Relaxed surfaces of PbGe12Si11O48 (P1)

Miller indices refer to the conventional cell with roughly a = 9.9 Å, b = 9.9 Å, c = 11.2 Å, alpha = 90.1°, beta = 90.0°, gamma = 119.5°. A slab's termination, or an adsorbate's site, needn't be the most stable one. Unless it was free, the lattice is the bulk crystal's, which may come from another functional.

A (01-1) slab (24 Ge, 96 O, 2 Pb and 22 Si atoms), relaxed in r2SCAN with the first 62 atoms held:
144
Lattice="9.8998 0 0 4.8815 14.1001 0 0 0 27.927" pbc="T T F"
O 13.647 12.57 11.771
Si 3.305 2.608 12.023
O 11.333 5.6 12.006
Si 5.584 9.672 12.038
Ge 10.552 9.594 12.119
O 8.598 12.731 12.239
Si 8.169 2.7 12.263
O 9.108 4.015 12.421
O 6.176 5.687 12.403
O 11.397 11.085 12.422
Pb 9.896 0 12.524
O 4.213 3.882 12.459
Ge 12.286 6.974 12.501
O 6.423 10.981 12.547
Si 9.593 13.991 12.502
O 1.794 2.842 12.594
Si 7.117 7 12.558
O 4.065 9.856 12.599
O 8.914 9.854 12.635
O 3.853 1.249 12.703
O 6.674 3.089 12.701
O 6.177 8.309 12.652
Ge 13.063 11.331 12.845
Ge 10.74 4.264 12.945
O 11.203 8.248 13.015
Si 5.662 4.299 13.052
Ge 8.051 11.311 13.076
O 8.69 1.499 13.222
O 3.463 6.563 13.804
O 10.53 13.759 13.799
O 8.032 6.896 13.875
O 6.126 13.58 14.052
O 13.262 11.944 14.482
O 10.812 4.658 14.643
O 5.604 4.472 14.662
O 8.275 11.623 14.784
O 11.449 10.068 15.227
Ge 5.667 0.03 15.494
O 8.869 3.176 15.532
Ge 3.332 6.913 15.507
Si 8.192 7.115 15.465
O 9.114 8.432 15.744
O 6.245 9.981 15.739
Ge 5.747 14.035 15.694
O 6.594 1.483 15.777
O 3.78 2.967 15.807
Si 9.78 4.473 15.892
O 11.58 7.214 15.943
O 4.263 8.324 15.894
Ge 12.27 11.489 15.856
O 9.073 0.248 15.962
Si 4.772 4.226 16.018
O 4.065 0.338 16.093
O 1.675 1.425 16.089
O 8.817 5.76 16.068
O 6.739 7.396 16.121
Ge 10.774 8.746 16.151
Ge 7.256 11.324 16.165
Ge 8.237 1.753 16.288
O 11.135 12.725 16.333
O 3.901 5.543 16.399
Si 5.745 8.626 16.47
O 6.551 3.995 7.416
O 4.073 3.514 7.969
O 7.671 3.339 8.086
O 9.215 10.534 8.099
O 6.438 10.456 8.18
O 1.7 1.588 8.446
O 4.206 8.729 8.538
O 6.724 12.903 8.577
Ge 5.466 4.732 8.723
Ge 7.966 11.674 8.789
O 6.206 0.948 8.898
Ge 2.789 2.911 8.907
O 11.698 7.128 8.939
O 4.065 5.792 9.009
O 8.457 8.177 9.022
Si 5.198 9.983 9.032
O 6.616 6.171 9.129
O 9.255 13.04 9.119
O 1.492 4.085 9.346
Ge 10.883 5.682 9.326
Ge 1.244 0.189 9.396
O 9.198 5.68 9.361
Ge 3.54 7.38 9.409
Si 9.102 9.604 9.45
O 4.146 11.2 9.436
Ge 6.95 2.424 9.456
O 14.257 13.906 9.486
O 11.891 12.653 9.623
Si 7.984 6.773 9.659
Si 10.598 13.683 9.659
Si 13.447 12.583 9.89
O 5.865 3.65 10.078
O 8.151 10.675 10.282
O 10.434 9.292 10.393
O 3.355 2.363 10.454
O 5.647 9.424 10.481
O 8.16 2.158 10.723
O 1.507 0.325 11.134
O 5.675 0.029 11.232
O 3.369 7.52 11.163
O 8.069 7.03 11.269
Si 3.234 1.655 16.558
O 6.177 12.698 16.865
O 13.386 11.133 17.12
O 5.83 3.945 17.222
O 10.651 4.331 17.25
O 8.367 11.129 17.46
O 10.93 9.417 17.728
O 8.298 2.009 18.042
O 5.931 0.494 18.134
O 3.278 1.916 18.133
O 3.221 7.518 18.144
O 5.585 8.749 18.1
O 8.878 7.532 18.688
Si 13.237 11.357 18.718
Si 5.889 12.971 18.681
O 1.278 0.41 18.822
Ge 5.692 4.298 18.919
Si 10.702 4.332 18.878
Ge 8.267 6.043 19.002
Si 4.251 8.497 19.009
O 4.376 12.574 19.003
Ge 6.979 1.543 19.113
Si 8.376 11.408 19.095
O 6.587 5.798 19.187
O 11.774 11.798 19.216
Ge 10.854 13.288 19.343
Si 2.293 1.628 19.434
O 9.143 4.615 19.373
O 4.067 4.686 19.36
Ge 3.253 6.221 19.358
O 6.826 11.888 19.354
O 1.283 2.945 19.459
O 11.508 5.645 19.471
O 3.709 9.957 19.456
O 9.233 12.751 19.457
Pb 10.472 8.828 19.748
O 6.351 3.001 19.842
O 8.791 10.16 19.942
O 4.226 7.435 20.298
O 7 0.269 20.362
O 3.019 1.282 20.747

A (101) slab (24 Ge, 96 O, 2 Pb and 22 Si atoms), relaxed in r2SCAN with the first 64 atoms held:
144
Lattice="9.9281 0 0 4.8446 14.1091 0 0 0 27.468" pbc="T T F"
O 8.115 2.317 11.448
Si 7.632 6.388 11.518
O 10.824 9.375 11.505
Si 9.882 13.324 11.476
O 3.22 2.28 11.574
Ge 2.796 6.169 11.591
Ge 4.982 13.331 11.621
O 5.679 9.285 11.714
O 5.927 0.534 11.809
O 8.61 7.665 11.76
Si 4.272 3.476 11.887
Ge 9.15 3.658 11.878
O 3.715 7.609 11.894
Si 11.582 10.768 11.906
O 0.995 0.693 11.989
Ge 6.621 10.685 12.118
O 10.505 11.965 12.093
O 8.415 13.593 12.136
O 13.258 13.592 12.07
O 8.188 5.055 12.245
O 11.113 6.49 12.169
O 6.191 6.723 12.167
Ge 7.516 0.954 12.351
O 3.475 4.799 12.426
Ge 10.212 7.98 12.353
Ge 2.645 0.922 12.483
Si 5.186 7.946 12.48
O 5.568 11.998 12.573
O 5.316 3.037 13.049
O 10.187 3.361 13.24
O 12.439 10.611 13.257
O 7.685 10.343 13.44
O 7.681 1.41 14.035
O 10.259 8.482 14.028
O 5.111 8.213 14.075
O 2.691 1.296 14.19
Ge 9.959 3.647 14.946
O 8.236 6.769 14.864
Si 12.608 10.757 14.857
O 10.757 13.574 14.9
Pb 5.04 3.561 15.009
O 3.132 6.761 14.988
Si 7.694 10.737 15.016
O 5.699 13.754 15.114
O 13.663 11.951 15.167
Si 4.093 8.036 15.322
O 8.707 11.974 15.255
Ge 6.831 0.839 15.445
Si 1.679 1.007 15.437
O 8.282 3.909 15.392
O 10.685 5.167 15.449
O 5.891 5.383 15.384
Ge 9.236 8.097 15.378
O 3.096 3.876 15.511
O 13.122 9.365 15.474
O 6.219 11.162 15.501
O 11.183 11.074 15.556
O 10.557 2.216 15.723
Ge 7.577 5.468 15.806
O 8.212 9.434 15.835
Si 10.189 12.329 15.772
Si 5.174 12.37 15.772
Ge 2.43 5.444 15.877
O 5.755 2.023 16.143
O 11.338 7.198 7.366
O 10.428 13.576 7.355
O 8.614 0.548 7.549
O 7.954 6.756 7.474
O 10.85 4.582 8.146
Pb 9.587 8.177 8.119
O 12.978 11.859 8.09
O 8.175 12.106 8.076
O 5.937 4.958 8.225
O 3.893 3.184 8.375
Si 9.323 13.29 8.371
Si 7.783 1.591 8.548
O 6.351 2.362 8.479
Si 6.811 6.333 8.495
O 10.633 10.087 8.462
O 3.403 0.494 8.629
O 5.565 7.455 8.634
O 7.897 9.216 8.638
Si 2.951 1.955 8.666
O 8.805 2.866 8.681
O 5.753 10.602 8.711
Ge 11.388 6.137 8.784
O 3.356 9.094 8.765
Ge 5.053 9.054 8.777
Ge 13.457 13.366 8.806
O 1.416 2.162 8.876
Si 5.419 3.601 8.921
Ge 12.209 10.536 8.948
Si 10.262 3.398 9.049
Ge 7.531 10.856 9.04
O 7.63 0.442 9.725
O 10.181 6.967 9.736
O 2.839 5.823 9.857
O 9.781 13.04 9.917
O 4.957 13.102 9.859
O 7.418 6.096 9.967
O 5.15 3.74 10.529
O 10.29 3.886 10.59
O 12.52 11.058 10.613
O 7.598 11.153 10.76
O 8.014 0.539 16.72
O 2.68 0.784 16.675
O 4.932 7.816 16.669
O 10.193 7.853 16.815
O 5.016 12.612 17.343
O 10.108 12.689 17.374
O 7.797 5.948 17.457
O 2.403 5.745 17.619
O 7.592 11.421 17.589
O 10.1 4.019 17.695
O 6.081 4.078 17.893
Ge 5.639 2.454 18.109
Si 2.858 1.181 18.234
O 3.944 2.397 18.346
Si 5.148 7.906 18.275
Ge 8.138 0.74 18.492
Ge 9.741 8.227 18.487
Ge 8.74 12.408 18.492
Ge 10.921 5.324 18.625
O 5.812 9.308 18.643
Si 6.876 5.371 18.725
O 13.248 11.083 18.663
O 1.452 1.719 18.77
Ge 12.629 9.529 18.785
Si 4.586 12.173 18.829
O 6.443 1.136 18.872
Si 10.318 2.939 18.929
O 5.705 6.54 18.868
O 3.581 8.089 18.897
O 8.216 8.824 18.94
O 10.951 9.52 18.901
Ge 7.181 10.406 19.013
O 8.258 14.007 19.016
O 8.91 2.163 19.109
O 10.28 6.784 19.317
O 13.661 13.493 19.348
O 5.805 11.605 19.68
O 11.017 4.076 19.913
O 8.57 11.329 19.878
O 7.631 4.882 19.967

A (-111) slab (24 Ge, 96 O, 2 Pb and 22 Si atoms), relaxed in r2SCAN with the first 64 atoms held:
144
Lattice="9.9956 0 0 4.9469 14.0743 0 0 0 27.4304" pbc="T T F"
Si 2.408 2.546 11.565
O 6.856 6.601 11.569
Si 9.87 9.498 11.587
O 9.253 13.473 11.653
O 14.39 13.716 11.712
Ge 7.371 2.621 11.779
O 11.909 6.535 11.82
Si 4.829 9.591 11.771
O 6.474 1.132 11.925
O 8.77 8.357 11.898
O 1.397 1.349 11.973
Ge 5.792 5.298 12.035
Si 8.439 12.126 12.047
O 3.889 2.199 12.114
Si 11 5.216 12.051
O 3.785 8.389 12.055
Ge 13.399 12.332 12.11
O 11.285 9.069 12.215
O 1.946 3.923 12.271
O 6.282 9.118 12.3
O 9.457 10.896 12.293
O 8.959 2.245 12.368
Si 7.331 7.891 12.445
Ge 4.863 0.813 12.494
Si 9.934 0.956 12.545
O 4.394 10.961 12.542
Si 12.338 7.901 12.575
O 6.688 3.942 12.71
O 10.033 5.414 13.335
O 4.695 5.84 13.273
O 7.524 12.372 13.349
O 12.348 12.737 13.431
O 7.409 7.386 13.999
O 10.015 0.556 14.118
O 4.754 0.457 14.2
O 12.296 7.605 14.179
O 9.315 9.131 14.895
O 6.778 2.173 15.014
Ge 10.122 5.044 15.027
O 4.319 9.295 14.998
Si 7.501 12.187 14.954
Ge 12.439 12.275 15.11
O 1.839 2.026 15.243
Pb 4.969 5.214 15.201
O 11.574 10.769 15.321
O 6.629 10.87 15.335
Si 0.932 0.704 15.448
O 9.254 3.567 15.386
Ge 8.414 7.714 15.385
O 4.049 3.41 15.502
O 1.762 4.696 15.514
O 9.009 11.941 15.503
Ge 5.786 0.832 15.551
Ge 3.246 8.044 15.568
O 14.089 12.076 15.625
O 6.861 13.503 15.626
O 6.917 4.991 15.768
Ge 9.922 10.484 15.8
Ge 7.61 3.397 15.933
O 9.531 6.453 15.863
Ge 5.008 10.616 15.886
Si 2.496 3.304 15.961
O 11.772 13.585 16.024
O 4.162 6.74 16.274
O 2.396 1.917 7.221
O 4.414 9.429 7.385
Pb 0.613 0.576 7.545
O 7.22 2.107 7.471
O 11.319 8.238 7.711
O 4.289 3.836 8.111
O 9.104 4.212 8.175
O 6.658 11.26 8.155
O 3.803 6.651 8.352
Ge 3.349 2.406 8.53
O 6.39 5.688 8.516
O 11.8 10.757 8.51
Si 12.286 7.186 8.59
Ge 5.169 10.399 8.565
O 14.127 11.983 8.621
O 9.175 12.442 8.615
Ge 8.233 2.737 8.688
O 11.456 5.799 8.742
O 11.833 13.411 8.667
O 6.645 8.715 8.823
Ge 10.178 13.805 8.781
Ge 4.722 5.279 8.936
Ge 7.201 7.17 8.861
Si 11.3 9.308 8.983
O 4.732 1.313 9.062
O 9.458 1.582 9.13
O 8.884 6.902 9.057
Si 12.611 12.006 9.129
Ge 9.821 5.404 9.176
Ge 7.444 12.395 9.19
O 6.897 14.003 9.158
O 12.324 8.304 9.808
O 2.461 2.805 9.98
O 10.027 9.592 9.968
O 7.345 3.244 10.166
O 4.826 9.991 10.234
O 4.719 5.018 10.685
O 7.496 11.732 10.806
O 12.392 11.96 10.751
O 9.941 4.963 10.854
O 7.287 8.093 16.632
O 9.923 0.908 16.681
O 4.648 0.977 16.844
O 12.056 8.37 16.802
O 9.752 9.929 17.437
O 2.364 3 17.536
O 7.637 3.002 17.648
O 5.135 10.366 17.63
O 9.855 4.467 17.717
O 7.399 11.767 17.722
O 4.217 4.918 18.097
Si 4.501 6.473 18.094
O 11.629 11.807 18.086
Si 12.046 13.314 18.096
Si 7.262 7.813 18.226
Si 9.851 0.616 18.263
O 6.031 6.769 18.392
O 13.565 13.619 18.377
Si 4.645 0.875 18.483
Ge 11.955 8.024 18.542
Si 8.925 3.409 18.6
Si 6.471 10.675 18.564
O 6.177 0.34 18.752
O 8.608 7.144 18.769
O 3.632 7.566 18.844
O 6.141 14.033 18.785
Ge 3.247 3.597 18.942
Ge 9.653 5.764 18.921
Ge 10.409 10.68 18.907
Si 7.274 12.874 18.948
O 11.197 6.533 19.036
O 7.023 9.216 18.98
O 8.586 13.817 19.024
O 9.542 1.989 19.058
O 4.451 2.305 19.165
O 11.503 9.391 19.473
O 8.744 4.5 19.837
O 6.44 11.72 19.846
O 9.362 11.41 19.963
O 2.353 4.137 20.236

A (1-10) slab (24 Ge, 96 O, 2 Pb and 22 Si atoms), relaxed in r2SCAN with the first 78 atoms held:
144
Lattice="9.9956 0 0 -0.0228 11.1598 0 0 0 31.9727" pbc="T T F"
Si 5.935 7.43 11.445
Si 6.03 1.917 11.493
Ge 0.822 1.992 11.53
Ge 0.793 7.468 11.605
O 1.886 3.309 11.954
O 1.785 8.859 11.994
O 6.939 3.105 12.112
O 6.842 8.603 12.087
O 5.064 1.293 12.633
O 5.016 6.73 12.574
O 9.72 1.669 12.843
O 9.836 6.805 12.89
O 9.052 9.545 13.134
O 4.261 9.739 13.137
O 3.8 4.503 13.283
Si 2.361 3.8 13.433
O 8.811 4.433 13.427
Si 7.5 9.181 13.434
Si 7.368 3.729 13.543
Ge 2.617 9.272 13.468
Si 4.9 5.598 13.731
Ge 5.129 11.13 13.751
Si 9.855 5.56 13.933
O 6.765 10.557 13.925
Pb -0.001 -0.001 13.992
O 6.315 4.875 13.967
O 1.312 4.862 14.065
O 1.924 10.637 14.306
O 2.439 2.455 14.36
O 2.506 7.853 14.47
O 7.326 2.519 14.635
O 7.384 8.045 14.588
O 4.488 6.278 15.141
O 4.562 0.58 15.272
O 9.42 6.178 15.379
Ge 3.444 1.872 15.66
Si 3.47 7.403 15.694
O 9.188 0.558 15.772
Ge 8.43 7.529 15.869
Ge 8.272 2.022 16.005
O 4.346 3.294 16.133
O 4.283 8.713 16.201
O 9.345 3.362 16.314
O 9.42 8.869 16.395
O 2.395 1.261 16.902
O 2.554 6.807 16.877
O 7.378 7.047 17.165
O 7.28 1.543 17.363
O 6.604 4.336 17.467
O 1.659 4.407 17.54
O 6.451 9.923 17.471
O 1.375 10.066 17.642
Ge 4.952 3.817 17.674
Ge 4.841 9.324 17.729
Ge 0.038 3.869 17.822
Si 9.911 9.406 17.856
Si 2.408 0.104 18.046
Si 2.532 5.684 18.039
Ge 7.469 5.659 18.215
Ge 7.371 0.034 18.261
O 4.039 5.155 18.325
O 3.867 10.655 18.271
O 9.119 5.187 18.504
O 8.936 10.537 18.5
O 4.796 2.454 18.743
O 0.025 2.517 18.909
O 4.731 8.003 18.866
O -0.003 8.132 18.861
O 1.946 0.768 19.444
O 1.891 6.319 19.372
O 6.802 6.142 19.738
O 6.688 0.516 19.804
Si 0.91 7.441 20.007
Si 1.004 1.928 20.055
Ge 5.792 2.002 20.092
Ge 5.763 7.479 20.167
O 6.856 3.32 20.516
O 6.755 8.87 20.556
O 4.005 0.787 6.203
O 9.315 3.396 7.562
Ge 4.364 1.49 7.727
O 4.522 3.247 7.792
O 3.849 7.846 8.055
O 6.022 1.035 8.237
O 2.575 7.256 8.424
O 2.814 0.99 8.569
O 6.728 5.002 8.646
O 8.124 7.558 8.554
O 0.532 9.95 8.619
O 1.667 4.504 8.768
O 5.467 9.862 8.946
Ge 0.007 3.963 9.038
Ge 5.295 4.066 9.134
O 7.985 10.347 9.079
Ge 9.084 8.994 9.152
Si 7.748 6.122 9.339
Si 4.263 8.886 9.309
Si 6.538 11.045 9.252
Ge 1.834 10.888 9.387
Ge 2.603 5.776 9.486
O 9.148 5.372 9.667
O 4.229 5.288 9.793
O 2.996 9.691 9.816
O 9.886 2.652 10.204
O 5.242 2.778 10.346
O 4.785 7.963 10.487
O 9.57 8.222 10.625
O 6.648 0.603 10.735
O 6.98 6.444 10.735
O 1.459 0.459 10.958
O 1.833 6.218 10.998
O 1.839 3.166 20.633
O 1.814 8.613 20.69
O 0.013 6.696 21.138
O 0.025 1.223 21.177
O 4.88 1.759 21.508
O 4.784 6.902 21.466
O 9.164 9.761 21.678
Si 7.231 3.94 21.949
O 3.703 4.503 21.884
O 8.722 4.522 21.888
O 4.043 9.752 21.935
Si 2.61 9.089 22.038
Ge 7.477 9.422 21.997
Si 2.352 3.625 22.118
Si 9.897 5.555 22.281
Ge 0.212 11.039 22.278
Si 4.701 5.618 22.465
O 1.241 4.753 22.63
O 6.201 4.978 22.579
O 1.752 10.442 22.644
O 6.793 10.935 22.706
Ge 7.845 1.117 23.012
Pb 3.996 0.665 23.126
O 2.442 2.356 23.065
O 7.287 2.695 23.102
O 2.381 7.903 23.118
O 7.539 8.131 23.186
O 9.438 6.358 23.645
O 9.355 0.652 23.652
O 4.241 6.1 23.933
Si 8.948 7.845 23.949
Ge 2.855 7.034 24.607
O 9.632 8.867 24.834

A (1-10) slab (24 Ge, 96 O, 2 Pb and 22 Si atoms), relaxed in r2SCAN with the first 78 atoms held:
144
Lattice="9.9956 0 0 -0.0228 11.1598 0 0 0 31.9727" pbc="T T F"
Si 5.935 7.43 11.445
Si 6.03 1.917 11.493
Ge 0.822 1.992 11.53
Ge 0.793 7.468 11.605
O 1.886 3.309 11.954
O 1.785 8.859 11.994
O 6.939 3.105 12.112
O 6.842 8.603 12.087
O 5.064 1.293 12.633
O 5.016 6.73 12.574
O 9.72 1.669 12.843
O 9.836 6.805 12.89
O 9.052 9.545 13.134
O 4.261 9.739 13.137
O 3.8 4.503 13.283
Si 2.361 3.8 13.433
O 8.811 4.433 13.427
Si 7.5 9.181 13.434
Si 7.368 3.729 13.543
Ge 2.617 9.272 13.468
Si 4.9 5.598 13.731
Ge 5.129 11.13 13.751
Si 9.855 5.56 13.933
O 6.765 10.557 13.925
Pb -0.001 -0.001 13.992
O 6.315 4.875 13.967
O 1.312 4.862 14.065
O 1.924 10.637 14.306
O 2.439 2.455 14.36
O 2.506 7.853 14.47
O 7.326 2.519 14.635
O 7.384 8.045 14.588
O 4.488 6.278 15.141
O 4.562 0.58 15.272
O 9.42 6.178 15.379
Ge 3.444 1.872 15.66
Si 3.47 7.403 15.694
O 9.188 0.558 15.772
Ge 8.43 7.529 15.869
Ge 8.272 2.022 16.005
O 4.346 3.294 16.133
O 4.283 8.713 16.201
O 9.345 3.362 16.314
O 9.42 8.869 16.395
O 2.395 1.261 16.902
O 2.554 6.807 16.877
O 7.378 7.047 17.165
O 7.28 1.543 17.363
O 6.604 4.336 17.467
O 1.659 4.407 17.54
O 6.451 9.923 17.471
O 1.375 10.066 17.642
Ge 4.952 3.817 17.674
Ge 4.841 9.324 17.729
Ge 0.038 3.869 17.822
Si 9.911 9.406 17.856
Si 2.408 0.104 18.046
Si 2.532 5.684 18.039
Ge 7.469 5.659 18.215
Ge 7.371 0.034 18.261
O 4.039 5.155 18.325
O 3.867 10.655 18.271
O 9.119 5.187 18.504
O 8.936 10.537 18.5
O 4.796 2.454 18.743
O 0.025 2.517 18.909
O 4.731 8.003 18.866
O -0.003 8.132 18.861
O 1.946 0.768 19.444
O 1.891 6.319 19.372
O 6.802 6.142 19.738
O 6.688 0.516 19.804
Si 0.91 7.441 20.007
Si 1.004 1.928 20.055
Ge 5.792 2.002 20.092
Ge 5.763 7.479 20.167
O 6.856 3.32 20.516
O 6.755 8.87 20.556
O 4.069 0.831 6.154
O 9.308 3.392 7.562
Ge 4.356 1.495 7.713
O 4.521 3.252 7.79
O 3.838 7.826 8.085
O 6.008 1.029 8.24
O 2.559 7.293 8.51
O 2.812 0.998 8.552
O 6.727 5.006 8.643
O 8.126 7.565 8.553
O 0.544 9.948 8.622
O 1.667 4.487 8.775
O 5.49 9.841 8.936
Ge 0.001 3.958 9.037
Ge 5.296 4.067 9.132
O 7.996 10.359 9.079
Ge 9.09 9 9.152
Si 6.539 11.042 9.25
Si 7.747 6.127 9.333
Si 4.268 8.893 9.315
Ge 1.842 10.902 9.382
Ge 2.595 5.759 9.498
O 9.148 5.376 9.659
O 4.228 5.291 9.789
O 3.021 9.725 9.822
O 9.877 2.655 10.21
O 5.245 2.782 10.347
O 4.78 7.971 10.498
O 9.572 8.221 10.623
O 6.645 0.601 10.733
O 6.979 6.447 10.731
O 1.457 0.462 10.955
O 1.823 6.203 11.008
O 1.839 3.165 20.634
O 1.814 8.614 20.689
O 0.014 6.696 21.139
O 0.026 1.222 21.178
O 4.878 1.76 21.507
O 4.784 6.902 21.466
O 9.164 9.761 21.677
Si 7.232 3.941 21.948
O 3.705 4.502 21.885
O 8.724 4.52 21.888
O 4.043 9.751 21.935
Si 2.611 9.087 22.037
Ge 7.476 9.424 21.997
Si 2.353 3.625 22.119
Si 9.898 5.554 22.281
Ge 0.212 11.038 22.278
Si 4.702 5.619 22.465
O 1.243 4.753 22.63
O 6.202 4.979 22.58
O 1.752 10.441 22.643
O 6.794 10.937 22.705
Ge 7.847 1.119 23.007
Pb 3.996 0.664 23.124
O 2.444 2.356 23.066
O 7.286 2.695 23.101
O 2.382 7.901 23.115
O 7.541 8.133 23.187
O 9.438 6.357 23.644
O 9.355 0.653 23.652
O 4.242 6.101 23.934
Si 8.955 7.848 23.941
Ge 2.855 7.034 24.605
O 9.646 8.871 24.819
